Relaxed surfaces of Sr3Sc2O6 (I4/mmm)

Miller indices refer to the conventional cell with roughly a = 4.1 Å, c = 20.2 Å. A slab's termination, or an adsorbate's site, needn't be the most stable one. Unless it was free, the lattice is the bulk crystal's, which may come from another functional.

A (100) slab (36 O, 12 Sc and 18 Sr atoms), relaxed in r2SCAN:
66
Lattice="4.0565 0 0 0 20.0663 0 0 0 25.5412" pbc="T T F"
O 0 1.911 7.498
O 0 18.156 7.498
Sc 2.028 2.32 7.691
Sc 2.028 17.746 7.691
O 0 8.286 7.795
Sr 2.028 10.033 7.812
O 0 11.78 7.795
Sr 2.028 6.536 8.077
Sr 2.028 13.531 8.077
O 2.028 4.191 8.198
O 2.028 15.876 8.198
Sr 0 0 9.384
O 2.028 1.632 9.554
O 2.028 18.435 9.554
Sr 0 3.755 9.716
Sr 0 16.311 9.716
O 2.028 8.488 9.831
O 2.028 11.578 9.831
O 0 6.174 9.925
Sc 0 8.117 9.88
Sc 0 11.95 9.88
O 0 13.893 9.925
O 0 1.666 11.587
Sc 2.028 2.016 11.608
Sc 2.028 18.05 11.608
O 0 18.4 11.587
O 2.028 3.973 11.776
O 2.028 16.093 11.776
Sr 2.028 6.406 11.901
O 0 8.449 11.914
O 0 11.617 11.914
Sr 2.028 13.66 11.901
Sr 2.028 10.033 11.97
Sr 0 0 13.572
O 2.028 1.584 13.627
Sr 0 3.627 13.64
Sr 0 16.44 13.64
O 2.028 18.482 13.627
O 0 6.06 13.765
O 0 14.007 13.765
Sc 0 8.017 13.933
Sc 0 12.05 13.933
O 2.028 8.367 13.955
O 2.028 11.699 13.955
O 2.028 3.859 15.616
O 2.028 16.207 15.616
O 0 1.545 15.71
Sc 2.028 1.917 15.661
Sc 2.028 18.15 15.661
O 0 18.521 15.71
Sr 2.028 6.278 15.825
Sr 2.028 13.789 15.825
O 0 8.401 15.987
O 0 11.665 15.987
Sr 2.028 10.033 16.157
O 0 5.843 17.343
O 0 14.224 17.343
Sr 0 3.497 17.464
Sr 0 16.569 17.464
Sr 0 0 17.729
O 2.028 1.747 17.746
O 2.028 18.32 17.746
Sc 0 7.713 17.85
Sc 0 12.353 17.85
O 2.028 8.123 18.043
O 2.028 11.944 18.043

A (102) slab (36 O, 12 Sc and 18 Sr atoms), relaxed in r2SCAN:
66
Lattice="4.0565 0 0 0 21.6443 0 0 0 27.5258" pbc="T T F"
O 0 20.933 7.723
Sr 0 15.241 8.123
Sc 2.028 21.299 8.084
O 2.028 16.74 8.262
Sr 0 18.642 8.951
O 2.028 1.226 9.203
O 2.028 9.227 9.594
O 2.028 14.17 9.591
O 2.028 19.967 9.56
Sr 2.028 3.545 9.837
Sc 0 9.586 9.968
O 0 5.069 10.15
Sc 2.028 15.984 10.264
O 0 16.384 10.292
Sr 0 0.355 10.532
Sr 2.028 6.952 10.832
O 0 11.144 11.1
O 0 8.25 11.435
Sr 0 13.495 11.439
O 0 19.368 11.459
O 0 2.478 11.613
Sc 2.028 19.672 11.667
Sc 0 4.365 12.099
O 2.028 4.719 12.206
O 2.028 15.61 12.265
Sr 2.028 10.416 12.4
O 2.028 21.466 12.449
Sr 0 17.072 12.831
O 2.028 12.7 13.241
Sr 2.028 2.083 13.389
O 2.028 7.749 13.354
O 2.028 18.557 13.364
Sc 0 8.074 13.544
Sc 2.028 14.51 13.982
Sr 0 20.5 14.137
O 0 4.026 14.162
O 0 14.834 14.172
O 0 9.883 14.284
Sr 2.028 5.511 14.694
O 0 1.117 15.077
Sr 0 12.167 15.126
O 0 6.973 15.261
O 0 17.864 15.32
Sc 2.028 18.218 15.426
Sc 0 2.911 15.859
O 2.028 20.105 15.913
O 2.028 3.215 16.067
Sr 2.028 9.088 16.087
O 2.028 14.333 16.091
O 2.028 11.439 16.425
Sr 0 15.631 16.693
Sr 2.028 0.584 16.994
O 2.028 6.199 17.233
Sc 0 6.599 17.262
O 2.028 17.514 17.376
Sc 2.028 12.997 17.558
Sr 0 19.038 17.688
O 0 8.414 17.934
O 0 13.357 17.932
O 0 2.616 17.966
O 0 21.357 18.323
Sr 2.028 3.941 18.575
O 0 5.843 19.263
Sc 0 1.284 19.442
Sr 2.028 7.342 19.402
O 2.028 1.65 19.803

A (001) slab (48 O, 16 Sc and 24 Sr atoms), relaxed in r2SCAN:
88
Lattice="8.1129 0 0 0 8.1129 0 0 0 33.4093" pbc="T T F"
O 3.999 0.291 7.71
O 4 3.746 7.711
O 0.066 4.349 7.71
O 0.061 7.8 7.71
Sr 2.143 2.019 8.026
Sr 1.923 6.076 8.024
Sr 5.917 2.018 8.083
Sr 6.261 6.076 8.081
Sc 4.046 4.043 9.615
Sc 0.02 4.051 9.615
Sc 0.019 8.099 9.615
Sc 4.045 8.107 9.615
O 0.006 2.018 9.818
O 4.059 6.075 9.822
O 6.089 4.045 9.936
O 6.088 8.103 9.937
O 4.07 2.018 10.138
O 2.032 4.047 10.061
O 8.106 6.075 10.14
O 2.032 8.102 10.058
Sr 2.043 2.019 11.671
Sr 6.089 2.019 11.661
Sr 2.02 6.074 11.671
Sr 6.087 6.073 11.66
O 0.007 2.02 13.181
O 4.057 6.073 13.183
O 6.088 4.046 13.28
O 6.089 8.103 13.276
O 2.032 4.046 13.377
O 2.032 8.103 13.365
O 4.062 2.019 13.476
O 0.002 6.074 13.478
Sc 8.11 0.008 13.698
Sc 8.109 4.029 13.707
Sc 4.067 4.064 13.707
Sc 4.067 8.085 13.698
Sr 1.966 2.015 15.29
Sr 6.136 2.016 15.312
Sr 2.098 6.079 15.289
Sr 6.04 6.077 15.312
O 8.084 0.226 15.64
O 4.093 7.867 15.64
O 8.076 3.814 15.651
O 4.1 4.278 15.651
O 2.264 1.993 17.692
O 5.853 1.984 17.707
O 1.798 6.101 17.692
O 6.325 6.108 17.707
Sr 4.064 0.04 18.036
Sr 8.112 8.054 18.035
Sr 4.063 3.983 18.054
Sr 0.001 4.112 18.053
Sc 2.05 2.014 19.638
Sc 6.07 2.012 19.648
Sc 2.014 6.081 19.638
Sc 6.107 6.081 19.648
O 0.004 2.018 19.87
O 4.059 6.078 19.867
O 2.033 4.047 19.981
O 6.087 4.047 19.985
O 2.031 8.103 20.051
O 6.089 8.103 20.064
O 4.058 2.021 20.163
O 0.006 6.072 20.167
Sr 0.005 4.036 21.675
Sr 4.059 4.057 21.676
Sr 0.005 8.104 21.683
Sr 4.058 8.103 21.685
O 0.004 2.008 23.208
O 4.06 6.08 23.203
O 2.025 4.05 23.3
O 6.095 4.051 23.297
O 2.038 8.106 23.395
O 6.082 8.107 23.399
O 4.06 2.031 23.521
O 0.004 6.084 23.529
Sc 2.029 2.033 23.73
Sc 6.092 2.035 23.729
Sc 2.037 6.065 23.73
Sc 6.084 6.067 23.729
Sr 0.003 0.161 25.266
Sr 0.005 3.934 25.312
Sr 4.062 4.167 25.315
Sr 4.061 7.94 25.27
O 1.731 2.066 25.634
O 6.39 2.072 25.634
O 2.338 6.028 25.635
O 5.783 6.03 25.634
